Relaxed structures from a DFT study of interstitial C at the C core of the basal 30° Shockley partial in SiC (P63mc)

They can include metastable forms and reference structures, such as a clean host or a free molecule. Learned potentials proposed many of the starting structures, and made any amorphous part.

The defect in the dipole's cell (C449Si448, charge +1, net moment 1 μB), relaxed in r2SCAN:
897
Lattice="19.1785 -20.1684 -0.681 18.2296 20.1684 0.7312 0 0 12.3107" pbc="T T T"
Si 20.821 -2.2 0.131
C 15.39 -0.332 0.077
Si 11.937 0.311 0.105
C 17.268 -17.957 0.192
Si 20.829 -17.331 0.196
C 20.885 -15.441 0.25
C 20.898 -5.353 0.24
Si 19.108 -4.73 0.227
C 19.054 -2.835 0.155
C 24.433 -2.8 0.184
Si 15.494 -2.223 0.188
Si 26.209 -2.137 0.196
C 10.213 -0.544 0.198
C 15.551 -15.435 0.286
Si 19.11 -14.809 0.26
C 19.14 -12.913 0.291
C 24.499 -12.923 0.315
Si 15.584 -12.29 0.324
Si 20.923 -12.288 0.292
C 15.593 -10.405 0.323
C 20.932 -10.397 0.302
Si 17.37 -9.774 0.301
Si 22.713 -9.761 0.323
C 17.363 -7.88 0.283
C 22.707 -7.86 0.317
Si 15.584 -7.264 0.297
Si 20.92 -7.244 0.283
C 15.563 -5.376 0.269
Si 13.785 -4.761 0.309
Si 24.474 -4.696 0.277
C 13.737 -2.862 0.267
C 13.805 -12.904 0.364
C 10.257 -10.391 0.427
C 26.287 -10.402 0.384
Si 12.037 -9.778 0.375
C 12.034 -7.892 0.355
Si 10.255 -7.289 0.417
Si 26.285 -7.21 0.392
C 10.252 -5.407 0.426
C 26.281 -5.299 0.358
Si 10.252 -2.41 0.432
Si 28.07 -9.766 0.451
C 28.067 -7.855 0.477
Si 8.472 -4.797 0.506
Si 29.895 -4.699 0.543
C 31.673 -5.351 0.597
C 8.477 -2.909 0.558
C 29.939 -2.802 0.604
C 3.221 -2.844 0.667
Si 4.997 -2.221 0.655
Si 31.752 -2.192 0.69
Si 8.584 0.288 0.745
C 5.079 -0.325 0.751
C 31.879 -0.297 0.837
Si 3.321 0.314 0.777
Si 35.417 0.321 0.839
Si 30.141 0.344 0.91
C 3.423 2.204 0.875
Si 7.029 2.806 0.944
C 8.829 2.132 1.004
C 30.201 2.242 1.025
Si 33.737 2.845 0.962
C 7.083 4.693 0.999
Si 5.295 5.346 0.966
Si 7.109 7.864 1.042
Si 28.479 2.971 1.142
Si 10.697 5.301 1.125
Si 32.016 5.373 1.069
C 10.689 7.212 1.125
C 28.49 4.827 1.163
Si 26.71 5.419 1.24
C 26.708 7.297 1.232
Si 12.473 7.856 1.206
Si 28.488 7.902 1.172
C 12.464 9.754 1.216
Si 24.926 10.397 1.228
C 24.929 12.281 1.224
Si 12.472 12.924 1.248
C 24.998 2.252 1.314
C 12.499 4.691 1.261
C 23.182 4.753 1.321
Si 16.08 5.352 1.326
Si 21.406 5.373 1.341
C 16.053 7.246 1.283
C 21.384 7.265 1.309
Si 17.829 7.877 1.304
Si 23.154 7.896 1.284
C 17.818 9.765 1.292
C 23.149 9.776 1.266
Si 14.249 10.391 1.262
Si 19.597 10.399 1.293
C 14.253 12.291 1.282
C 19.603 12.292 1.301
Si 17.826 12.915 1.309
Si 23.157 12.907 1.271
C 17.852 14.805 1.341
C 23.174 14.793 1.302
Si 16.079 15.438 1.34
Si 21.408 15.43 1.339
Si 25.075 0.352 1.436
C 14.343 2.188 1.422
C 19.707 2.215 1.426
Si 12.531 2.804 1.366
Si 17.922 2.838 1.424
Si 23.225 2.865 1.37
C 17.866 4.726 1.357
C 16.131 17.334 1.401
Si 17.919 17.964 1.419
C 23.344 -0.298 1.524
Si 19.811 0.32 1.531
C 18 19.859 1.497
C 18.06 -0.323 1.568
Si 14.483 0.297 1.606
C 19.928 -17.959 1.721
Si 18.163 -17.329 1.74
C 16.396 -2.848 1.726
C 21.732 -2.823 1.692
Si 18.155 -2.212 1.681
Si 23.503 -2.182 1.687
C 12.701 -0.366 1.71
C 18.213 -15.439 1.794
Si 16.444 -14.806 1.824
Si 21.786 -14.812 1.799
C 21.817 -12.914 1.829
Si 18.251 -12.29 1.834
C 18.26 -10.402 1.839
Si 20.039 -9.768 1.838
C 14.699 -7.886 1.846
C 20.032 -7.872 1.823
Si 18.25 -7.255 1.815
C 18.228 -5.366 1.778
C 23.583 -5.334 1.818
Si 16.446 -4.743 1.789
Si 21.784 -4.718 1.773
C 27.207 -2.721 1.815
Si 12.847 -2.256 1.815
C 16.47 -12.914 1.854
Si 12.924 -12.278 1.913
Si 23.604 -12.29 1.851
C 12.928 -10.399 1.905
C 23.609 -10.395 1.869
Si 14.705 -9.777 1.866
Si 25.393 -9.758 1.914
C 25.388 -7.847 1.92
Si 12.92 -7.279 1.883
Si 23.598 -7.23 1.86
C 12.906 -5.394 1.867
Si 27.191 -4.654 1.903
Si 9.364 -9.778 1.974
C 9.362 -7.9 1.961
Si 7.587 -7.283 2.025
Si 28.965 -7.223 2.034
Si 11.129 -4.794 1.964
C 11.097 -2.887 1.993
C 7.594 -5.404 2.051
C 28.975 -5.318 2.051
Si 5.832 -4.755 2.11
Si 7.643 -2.263 2.143
Si 29.051 -2.159 2.144
Si 32.58 -4.722 2.16
C 5.866 -2.859 2.172
C 32.631 -2.825 2.228
Si 2.344 -2.209 2.218
Si 34.429 -2.201 2.267
C 7.759 -0.366 2.264
C 2.418 -0.313 2.295
Si 0.662 0.319 2.317
Si 5.984 0.295 2.306
Si 27.635 0.55 2.347
C 34.519 -0.306 2.366
Si 32.76 0.329 2.402
Si 4.331 2.827 2.434
C 29.274 -0.294 2.455
C 6.112 2.181 2.451
C 32.844 2.219 2.496
C 4.389 4.717 2.489
Si 9.779 2.738 2.632
Si 31.091 2.86 2.566
C 9.79 4.649 2.629
C 31.124 4.75 2.614
Si 7.997 5.315 2.563
C 8.007 7.224 2.586
C 27.62 2.369 2.705
Si 29.369 5.417 2.694
C 29.376 7.295 2.703
Si 9.792 7.853 2.654
C 9.787 9.756 2.68
Si 11.569 10.395 2.746
Si 25.852 2.917 2.824
C 25.827 4.791 2.797
Si 13.399 5.336 2.801
Si 24.055 5.396 2.844
C 13.376 7.234 2.761
C 18.721 7.255 2.849
C 24.043 7.282 2.821
Si 15.156 7.869 2.81
Si 20.494 7.884 2.846
Si 25.817 7.901 2.777
C 15.144 9.76 2.807
C 20.486 9.77 2.83
C 25.815 9.777 2.759
Si 16.926 10.395 2.829
Si 22.262 10.401 2.81
C 11.569 12.301 2.772
C 16.932 12.291 2.843
C 22.267 12.291 2.812
Si 15.152 12.916 2.831
Si 20.494 12.914 2.84
C 11.606 2.134 2.893
C 22.358 2.23 2.928
Si 15.246 2.827 2.949
C 15.193 4.714 2.866
C 20.528 4.736 2.892
Si 18.748 5.362 2.888
C 15.178 14.808 2.863
C 20.516 14.802 2.871
Si 18.747 15.435 2.889
C 18.794 17.33 2.947
C 26.054 -0.247 2.989
Si 22.449 0.335 3.044
C 17.042 2.206 2.973
Si 20.58 2.848 2.95
C 15.419 -0.338 3.131
C 20.702 -0.312 3.089
Si 17.164 0.311 3.087
C 19.054 -2.835 3.234
Si 20.819 -2.2 3.21
C 17.267 -17.957 3.269
Si 20.828 -17.33 3.273
C 20.884 -15.441 3.328
Si 19.11 -14.808 3.338
C 15.57 -5.381 3.344
C 20.898 -5.354 3.319
Si 19.109 -4.731 3.305
C 13.758 -2.876 3.333
C 24.449 -2.787 3.26
Si 15.506 -2.228 3.257
Si 26.237 -2.117 3.28
Si 11.794 0.254 3.292
C 15.551 -15.435 3.362
C 13.806 -12.905 3.441
C 19.14 -12.913 3.368
C 24.498 -12.922 3.392
Si 15.585 -12.291 3.401
Si 20.923 -12.289 3.369
C 15.594 -10.406 3.399
C 20.932 -10.398 3.38
Si 17.371 -9.775 3.378
Si 22.713 -9.762 3.401
C 12.035 -7.899 3.433
C 17.365 -7.882 3.36
C 22.706 -7.862 3.395
Si 15.588 -7.268 3.375
Si 20.92 -7.245 3.361
C 26.283 -5.299 3.434
Si 13.794 -4.77 3.384
Si 24.48 -4.689 3.354
C 10.256 -10.392 3.505
C 26.288 -10.402 3.462
Si 12.038 -9.781 3.451
Si 28.07 -9.766 3.528
Si 10.252 -7.302 3.489
Si 26.285 -7.21 3.468
C 10.246 -5.432 3.499
C 28.067 -7.855 3.554
Si 8.476 -4.8 3.59
Si 29.893 -4.7 3.626
Si 10.231 -2.332 3.608
C 31.672 -5.351 3.675
C 8.474 -2.922 3.655
C 3.214 -2.845 3.742
C 29.935 -2.804 3.694
Si 4.987 -2.223 3.729
Si 31.747 -2.187 3.775
C 5.06 -0.327 3.811
Si 3.311 0.314 3.844
C 31.859 -0.294 3.933
Si 8.582 0.264 3.871
Si 35.419 0.321 3.916
Si 30.101 0.352 4.005
C 3.42 2.204 3.952
Si 7.027 2.808 4.028
Si 33.737 2.845 4.039
Si 5.295 5.347 4.045
C 10.215 -0.512 4.15
C 8.808 2.139 4.092
C 30.204 2.24 4.109
C 7.079 4.697 4.078
Si 32.017 5.373 4.146
Si 7.109 7.864 4.119
Si 28.474 2.927 4.229
C 28.486 4.802 4.244
Si 10.701 5.303 4.199
C 10.691 7.214 4.201
Si 28.487 7.903 4.25
C 12.504 4.69 4.328
Si 26.712 5.414 4.318
C 26.709 7.294 4.309
Si 12.474 7.857 4.283
C 12.465 9.755 4.294
C 23.149 9.776 4.343
Si 14.249 10.391 4.339
Si 24.925 10.396 4.305
C 24.928 12.279 4.301
Si 12.472 12.924 4.326
Si 23.156 12.906 4.347
C 24.998 2.261 4.389
Si 12.543 2.8 4.422
Si 23.225 2.865 4.445
C 17.866 4.725 4.435
C 23.182 4.754 4.398
Si 16.08 5.351 4.404
Si 21.406 5.373 4.419
C 16.053 7.246 4.361
C 21.384 7.265 4.386
Si 17.829 7.877 4.381
Si 23.154 7.895 4.361
C 17.818 9.765 4.37
Si 19.597 10.398 4.37
C 14.253 12.291 4.36
C 19.603 12.292 4.378
Si 17.827 12.915 4.387
C 17.852 14.804 4.418
C 23.171 14.79 4.377
Si 16.08 15.438 4.417
Si 21.405 15.429 4.415
Si 25.114 0.369 4.497
C 14.361 2.19 4.49
C 19.707 2.215 4.505
Si 17.922 2.837 4.502
C 16.131 17.333 4.478
Si 17.919 17.963 4.496
C 18.053 -0.322 4.65
C 23.364 -0.289 4.585
Si 19.806 0.32 4.611
C 18 19.859 4.575
C 12.855 -0.373 4.732
Si 14.547 0.297 4.653
C 19.928 -17.959 4.799
Si 18.162 -17.329 4.818
C 16.395 -2.847 4.806
C 21.735 -2.82 4.768
Si 18.154 -2.211 4.76
Si 23.508 -2.174 4.76
C 18.213 -15.44 4.872
Si 16.444 -14.806 4.902
Si 21.785 -14.809 4.877
C 16.47 -12.913 4.932
C 21.816 -12.913 4.907
Si 18.25 -12.291 4.912
Si 23.604 -12.291 4.93
C 18.26 -10.403 4.917
C 23.61 -10.395 4.947
Si 14.709 -9.782 4.944
Si 20.039 -9.768 4.916
C 14.708 -7.898 4.923
C 20.032 -7.873 4.902
Si 18.25 -7.255 4.893
Si 23.599 -7.229 4.936
C 12.932 -5.426 4.942
C 18.228 -5.366 4.856
C 23.584 -5.335 4.893
Si 16.446 -4.743 4.868
Si 21.786 -4.717 4.85
C 27.198 -2.731 4.896
Si 12.882 -2.27 4.874
Si 12.924 -12.278 4.99
C 12.93 -10.4 4.983
Si 25.393 -9.758 4.991
C 9.362 -7.901 5.041
C 25.389 -7.847 4.997
Si 12.933 -7.296 4.959
Si 11.159 -4.851 5.018
Si 27.189 -4.657 4.982
C 11.174 -3.018 5.02
Si 9.364 -9.779 5.053
Si 7.586 -7.284 5.103
Si 28.965 -7.224 5.112
C 7.589 -5.409 5.129
C 28.973 -5.322 5.13
Si 5.825 -4.76 5.186
Si 32.582 -4.723 5.237
C 5.84 -2.871 5.248
Si 7.597 -2.256 5.208
Si 29.022 -2.148 5.223
C 32.636 -2.828 5.304
Si 2.345 -2.209 5.297
Si 34.432 -2.201 5.344
C 7.607 -0.361 5.316
C 2.424 -0.313 5.375
C 34.526 -0.307 5.442
Si 0.663 0.318 5.396
Si 5.918 0.304 5.378
C 29.161 -0.263 5.516
Si 32.772 0.33 5.471
C 6.096 2.188 5.529
Si 4.325 2.834 5.512
C 32.847 2.22 5.573
Si 31.095 2.862 5.64
C 4.385 4.722 5.567
Si 8.001 5.314 5.638
Si 9.8 2.744 5.687
C 9.797 4.654 5.704
C 31.126 4.751 5.691
C 8.008 7.223 5.663
Si 9.792 7.853 5.731
C 27.591 2.372 5.778
Si 29.371 5.419 5.763
C 13.375 7.232 5.838
C 29.377 7.296 5.778
C 9.787 9.756 5.757
C 25.815 9.776 5.836
Si 11.569 10.395 5.823
C 10.249 -0.521 5.91
C 11.641 2.155 5.95
Si 25.837 2.928 5.899
C 15.192 4.714 5.945
C 25.821 4.797 5.877
Si 13.398 5.333 5.877
Si 24.051 5.399 5.922
C 18.721 7.255 5.927
C 24.041 7.283 5.898
Si 15.156 7.868 5.888
Si 20.494 7.884 5.923
Si 25.817 7.901 5.854
C 15.144 9.759 5.884
C 20.486 9.77 5.908
Si 16.926 10.395 5.907
Si 22.262 10.401 5.888
C 11.569 12.3 5.85
C 16.932 12.291 5.921
C 22.267 12.291 5.89
Si 15.153 12.915 5.909
Si 20.494 12.914 5.918
C 15.179 14.807 5.941
C 20.516 14.801 5.95
C 25.948 -0.285 6.046
C 22.361 2.23 6.006
Si 15.245 2.827 6.024
Si 20.582 2.847 6.028
C 20.529 4.736 5.97
Si 18.748 5.361 5.966
Si 18.747 15.435 5.967
C 18.793 17.33 6.026
Si 22.461 0.335 6.113
Si 27.59 0.554 6.141
C 17.041 2.206 6.053
C 15.415 -0.334 6.224
C 20.71 -0.311 6.164
Si 11.879 0.267 6.173
Si 17.161 0.312 6.177
C 17.267 -17.957 6.348
C 19.055 -2.835 6.312
C 24.432 -2.8 6.339
Si 15.506 -2.224 6.339
Si 20.822 -2.2 6.287
Si 20.827 -17.33 6.352
C 15.551 -15.435 6.441
C 20.884 -15.441 6.405
Si 19.109 -14.808 6.416
C 19.14 -12.913 6.446
Si 20.923 -12.289 6.447
C 17.365 -7.882 6.438
Si 20.92 -7.244 6.438
C 15.57 -5.38 6.423
C 20.899 -5.354 6.396
Si 19.11 -4.73 6.383
Si 24.474 -4.696 6.433
C 13.757 -2.872 6.418
Si 26.209 -2.137 6.351
C 13.805 -12.905 6.52
C 24.501 -12.925 6.47
Si 15.585 -12.291 6.48
C 15.594 -10.406 6.48
C 20.932 -10.398 6.458
C 26.288 -10.402 6.54
Si 12.038 -9.781 6.53
Si 17.371 -9.775 6.457
Si 22.714 -9.761 6.479
C 12.035 -7.898 6.51
C 22.707 -7.861 6.472
Si 15.588 -7.267 6.452
Si 26.285 -7.21 6.547
C 26.281 -5.299 6.514
Si 13.793 -4.767 6.46
Si 10.254 -2.333 6.483
C 10.257 -10.393 6.583
Si 28.07 -9.766 6.606
C 28.067 -7.855 6.632
Si 10.252 -7.3 6.569
C 10.248 -5.429 6.57
Si 8.48 -4.793 6.653
Si 29.895 -4.699 6.699
C 8.489 -2.91 6.696
C 31.673 -5.351 6.752
C 3.214 -2.846 6.824
C 29.94 -2.802 6.759
Si 4.987 -2.224 6.808
Si 31.752 -2.192 6.846
Si 8.663 0.247 6.754
C 5.054 -0.329 6.904
Si 3.308 0.314 6.933
C 31.879 -0.297 6.993
Si 35.416 0.321 6.995
C 3.418 2.204 7.03
Si 30.141 0.343 7.066
C 8.847 2.112 7.145
Si 7.043 2.791 7.094
Si 33.737 2.845 7.117
Si 5.299 5.341 7.12
C 30.201 2.242 7.181
C 7.089 4.685 7.153
Si 32.016 5.373 7.225
Si 7.11 7.864 7.196
Si 28.48 2.97 7.297
C 28.49 4.827 7.318
Si 10.701 5.305 7.275
C 10.691 7.215 7.279
Si 28.487 7.901 7.328
C 12.502 4.691 7.409
Si 26.71 5.419 7.396
C 16.052 7.246 7.439
C 26.708 7.297 7.387
Si 12.474 7.857 7.361
Si 23.154 7.895 7.44
C 12.465 9.754 7.371
C 17.818 9.765 7.448
C 23.149 9.776 7.422
Si 14.249 10.391 7.417
Si 19.596 10.398 7.448
Si 24.925 10.396 7.384
C 14.253 12.291 7.438
C 24.928 12.279 7.38
Si 12.472 12.924 7.404
Si 23.156 12.905 7.426
C 24.998 2.252 7.47
Si 12.539 2.803 7.492
Si 23.225 2.865 7.526
C 17.866 4.726 7.513
C 23.182 4.753 7.477
Si 16.08 5.352 7.481
Si 21.405 5.372 7.497
C 21.384 7.264 7.465
Si 17.829 7.877 7.459
C 19.603 12.292 7.456
Si 17.826 12.915 7.465
C 17.852 14.804 7.497
C 23.171 14.79 7.458
Si 16.079 15.438 7.495
Si 21.405 15.429 7.494
Si 25.075 0.352 7.592
C 14.349 2.191 7.569
C 19.707 2.215 7.582
Si 17.922 2.838 7.58
C 16.13 17.333 7.557
Si 17.918 17.963 7.575
C 18.06 -0.322 7.728
C 23.344 -0.297 7.681
Si 14.489 0.3 7.727
Si 19.811 0.321 7.689
C 17.998 19.859 7.655
C 21.731 -2.823 7.849
Si 18.155 -2.211 7.839
Si 23.503 -2.182 7.843
C 12.716 -0.359 7.787
C 19.928 -17.959 7.877
Si 18.162 -17.329 7.896
C 18.213 -15.439 7.949
C 18.228 -5.366 7.934
Si 16.446 -4.742 7.945
Si 21.784 -4.718 7.929
C 16.396 -2.847 7.884
Si 12.85 -2.25 7.94
Si 16.444 -14.806 7.98
Si 21.787 -14.812 7.953
C 16.47 -12.913 8.01
C 21.817 -12.915 7.984
Si 18.251 -12.29 7.99
Si 23.604 -12.291 8.006
C 18.26 -10.402 7.995
C 23.609 -10.395 8.024
Si 14.705 -9.777 8.021
Si 20.039 -9.768 7.993
C 14.7 -7.886 8
C 20.032 -7.872 7.979
Si 12.921 -7.279 8.036
Si 18.25 -7.255 7.971
Si 23.598 -7.23 8.016
C 12.907 -5.393 8.017
C 23.583 -5.334 7.974
C 27.207 -2.721 7.971
Si 12.924 -12.278 8.069
C 12.929 -10.399 8.062
Si 9.364 -9.778 8.131
Si 25.393 -9.758 8.069
C 9.363 -7.899 8.119
C 25.388 -7.847 8.075
Si 11.131 -4.793 8.078
Si 27.191 -4.654 8.059
C 11.101 -2.885 8.062
Si 7.588 -7.281 8.178
Si 28.966 -7.223 8.189
C 7.596 -5.402 8.202
C 28.976 -5.318 8.206
Si 5.832 -4.755 8.262
Si 32.58 -4.722 8.316
C 5.868 -2.86 8.32
Si 7.646 -2.265 8.267
Si 29.052 -2.16 8.299
C 7.771 -0.37 8.336
C 32.631 -2.825 8.384
Si 2.344 -2.209 8.375
Si 34.429 -2.201 8.423
Si 5.986 0.292 8.426
C 2.417 -0.314 8.455
C 34.519 -0.306 8.523
Si 0.662 0.319 8.475
Si 27.635 0.55 8.503
C 29.274 -0.294 8.61
Si 32.76 0.329 8.558
C 6.115 2.178 8.599
Si 4.332 2.825 8.585
C 4.391 4.716 8.644
C 32.843 2.219 8.652
Si 31.091 2.86 8.722
Si 7.999 5.316 8.713
C 8.008 7.224 8.74
Si 9.784 2.743 8.757
C 9.794 4.652 8.778
C 31.124 4.75 8.77
Si 29.369 5.417 8.85
Si 9.792 7.853 8.808
C 9.787 9.756 8.835
C 27.62 2.369 8.86
C 13.375 7.232 8.916
C 29.376 7.295 8.859
Si 25.818 7.901 8.932
C 25.815 9.777 8.915
Si 11.569 10.394 8.901
C 11.569 12.3 8.928
C 11.624 2.158 9.035
Si 25.852 2.917 8.98
C 15.191 4.713 9.022
C 20.527 4.736 9.048
C 25.827 4.791 8.953
Si 13.398 5.334 8.954
Si 18.747 5.361 9.044
Si 24.055 5.396 9
C 18.721 7.255 9.005
C 24.043 7.282 8.976
Si 15.155 7.868 8.966
Si 20.494 7.884 9.001
C 15.144 9.759 8.962
C 20.486 9.77 8.985
Si 16.926 10.395 8.985
Si 22.261 10.401 8.966
C 16.931 12.291 8.999
C 22.267 12.29 8.968
Si 15.152 12.916 8.987
Si 20.494 12.914 8.996
C 15.177 14.807 9.019
C 20.516 14.801 9.028
Si 18.747 15.435 9.045
C 26.055 -0.247 9.145
C 17.038 2.205 9.129
C 22.357 2.23 9.085
Si 15.244 2.826 9.101
Si 20.579 2.848 9.106
C 18.794 17.33 9.104
C 20.701 -0.312 9.246
Si 17.154 0.311 9.243
Si 22.448 0.335 9.2
C 15.399 -0.334 9.282
Si 11.882 0.305 9.302
C 17.267 -17.957 9.425
Si 20.83 -17.332 9.428
C 19.052 -2.834 9.392
C 24.449 -2.787 9.416
Si 15.496 -2.224 9.41
Si 20.818 -2.2 9.367
Si 26.237 -2.118 9.435
C 15.551 -15.435 9.518
C 20.886 -15.442 9.483
Si 19.11 -14.809 9.493
C 19.14 -12.914 9.524
C 24.498 -12.921 9.547
Si 20.924 -12.289 9.524
C 20.932 -10.398 9.535
Si 17.37 -9.773 9.534
C 17.363 -7.88 9.515
Si 15.585 -7.264 9.53
Si 20.919 -7.244 9.517
C 15.564 -5.376 9.499
C 20.897 -5.354 9.475
Si 13.786 -4.761 9.536
Si 19.108 -4.73 9.462
Si 24.48 -4.689 9.51
C 13.739 -2.863 9.484
C 13.806 -12.904 9.597
Si 15.585 -12.29 9.557
C 15.593 -10.404 9.556
C 26.288 -10.403 9.617
Si 12.037 -9.777 9.607
Si 22.713 -9.762 9.556
C 12.034 -7.892 9.588
C 22.706 -7.862 9.55
Si 10.255 -7.289 9.641
Si 26.286 -7.21 9.624
C 10.252 -5.408 9.645
C 26.283 -5.299 9.589
C 10.257 -10.39 9.661
Si 28.07 -9.766 9.684
C 28.067 -7.855 9.709
Si 8.473 -4.798 9.738
Si 10.249 -2.408 9.656
C 31.672 -5.351 9.831
Si 29.893 -4.7 9.781
C 8.478 -2.911 9.792
C 29.935 -2.804 9.849
C 10.261 -0.526 9.849
C 3.221 -2.844 9.897
Si 4.998 -2.223 9.88
Si 31.747 -2.187 9.93
Si 8.528 0.326 9.932
C 5.084 -0.326 9.958
Si 3.323 0.313 9.997
C 31.859 -0.294 10.089
Si 35.419 0.321 10.072
C 3.424 2.203 10.106
Si 30.101 0.352 10.161
C 8.806 2.161 10.219
Si 7.02 2.822 10.172
Si 33.737 2.845 10.194
C 7.079 4.703 10.23
Si 5.293 5.35 10.199
C 30.204 2.24 10.265
Si 32.017 5.373 10.302
Si 7.109 7.864 10.274
Si 28.474 2.927 10.384
C 28.486 4.803 10.4
Si 10.698 5.301 10.354
C 10.689 7.212 10.357
Si 12.473 7.855 10.439
Si 28.487 7.904 10.406
C 12.464 9.753 10.449
C 24.998 2.261 10.544
C 12.502 4.691 10.487
Si 26.712 5.414 10.474
C 16.052 7.245 10.517
C 21.384 7.265 10.542
C 26.709 7.295 10.465
Si 17.829 7.876 10.537
Si 23.154 7.896 10.517
C 17.818 9.765 10.526
C 23.15 9.777 10.499
Si 14.249 10.391 10.495
Si 19.596 10.398 10.526
Si 24.926 10.398 10.461
C 14.253 12.291 10.516
C 19.603 12.292 10.534
C 24.929 12.282 10.457
Si 12.472 12.924 10.482
Si 17.826 12.915 10.543
Si 23.157 12.907 10.503
C 23.174 14.793 10.533
C 14.355 2.191 10.648
Si 12.543 2.807 10.582
Si 23.225 2.866 10.601
C 17.864 4.725 10.591
C 23.182 4.754 10.554
Si 16.078 5.35 10.56
Si 21.406 5.373 10.574
C 17.852 14.804 10.574
Si 16.08 15.438 10.573
Si 21.408 15.43 10.57
C 16.132 17.333 10.634
C 23.364 -0.289 10.741
Si 25.114 0.369 10.652
C 19.704 2.215 10.661
Si 17.918 2.836 10.659
Si 17.919 17.963 10.653
C 18 19.859 10.733
C 18.042 -0.321 10.807
Si 14.528 0.298 10.812
Si 19.801 0.32 10.767
C 21.735 -2.82 10.923
Si 18.147 -2.211 10.916
Si 23.508 -2.174 10.915
C 12.799 -0.351 10.88
C 19.931 -17.96 10.954
Si 18.164 -17.33 10.973
C 18.214 -15.44 11.027
Si 21.785 -14.809 11.032
Si 18.248 -7.254 11.048
C 18.223 -5.364 11.012
C 23.584 -5.335 11.048
Si 16.44 -4.74 11.023
Si 21.786 -4.717 11.006
C 16.383 -2.843 10.962
Si 12.866 -2.255 11.03
Si 16.444 -14.806 11.057
C 16.47 -12.913 11.088
C 21.816 -12.913 11.062
Si 12.924 -12.276 11.146
Si 18.251 -12.29 11.067
Si 23.603 -12.29 11.085
C 12.929 -10.397 11.139
C 18.26 -10.402 11.072
C 23.609 -10.395 11.102
Si 14.707 -9.778 11.099
Si 20.038 -9.768 11.071
Si 25.393 -9.758 11.147
C 14.704 -7.891 11.078
C 20.03 -7.872 11.057
Si 12.928 -7.285 11.115
Si 23.599 -7.229 11.092
C 12.921 -5.408 11.097
Si 27.189 -4.657 11.137
C 27.198 -2.731 11.052
Si 9.366 -9.773 11.208
C 9.366 -7.889 11.196
C 25.389 -7.847 11.153
Si 11.15 -4.825 11.175
C 11.139 -2.962 11.179
C 10.158 -0.229 11.177
Si 7.588 -7.282 11.257
Si 28.965 -7.224 11.267
C 7.593 -5.403 11.283
C 28.973 -5.322 11.285
Si 5.829 -4.756 11.341
Si 32.582 -4.723 11.392
C 5.856 -2.864 11.402
Si 7.617 -2.25 11.362
Si 29.022 -2.148 11.378
C 32.636 -2.828 11.459
Si 2.351 -2.209 11.452
Si 34.432 -2.201 11.499
C 2.435 -0.313 11.529
C 7.664 -0.343 11.477
Si 5.939 0.307 11.527
C 34.526 -0.307 11.597
Si 0.67 0.318 11.551
Si 32.772 0.33 11.627
C 29.161 -0.263 11.671
C 6.102 2.192 11.68
C 32.847 2.22 11.729
Si 4.326 2.835 11.666
C 4.386 4.722 11.722
Si 9.787 2.738 11.845
Si 31.095 2.863 11.796
C 31.126 4.751 11.846
Si 7.998 5.316 11.794
C 8.007 7.223 11.819
C 27.591 2.372 11.933
C 9.794 4.648 11.86
Si 29.371 5.419 11.919
C 29.377 7.296 11.933
Si 9.792 7.852 11.887
C 9.787 9.756 11.913
C 25.822 4.798 12.032
Si 13.396 5.332 12.037
C 13.374 7.23 11.995
Si 15.155 7.867 12.044
Si 25.818 7.903 12.009
C 15.143 9.759 12.04
C 25.817 9.78 11.992
Si 11.569 10.394 11.979
Si 22.262 10.402 12.043
C 11.569 12.3 12.005
C 22.268 12.292 12.045
C 11.636 2.161 12.123
Si 25.837 2.928 12.054
C 15.189 4.713 12.102
C 20.529 4.736 12.125
Si 18.748 5.361 12.121
Si 24.052 5.4 12.077
C 18.722 7.255 12.082
C 24.042 7.285 12.054
Si 20.495 7.884 12.079
C 20.486 9.771 12.063
Si 16.925 10.394 12.062
C 16.931 12.29 12.076
Si 15.152 12.915 12.064
Si 20.494 12.914 12.073
C 15.178 14.806 12.096
C 20.518 14.803 12.105
Si 18.748 15.436 12.122
C 25.948 -0.285 12.201
C 17.035 2.205 12.21
C 22.361 2.23 12.161
Si 15.24 2.825 12.184
Si 20.581 2.847 12.183
C 18.797 17.331 12.181
C 20.709 -0.312 12.318
Si 17.148 0.311 12.335
Si 22.46 0.335 12.267
Si 27.59 0.554 12.296
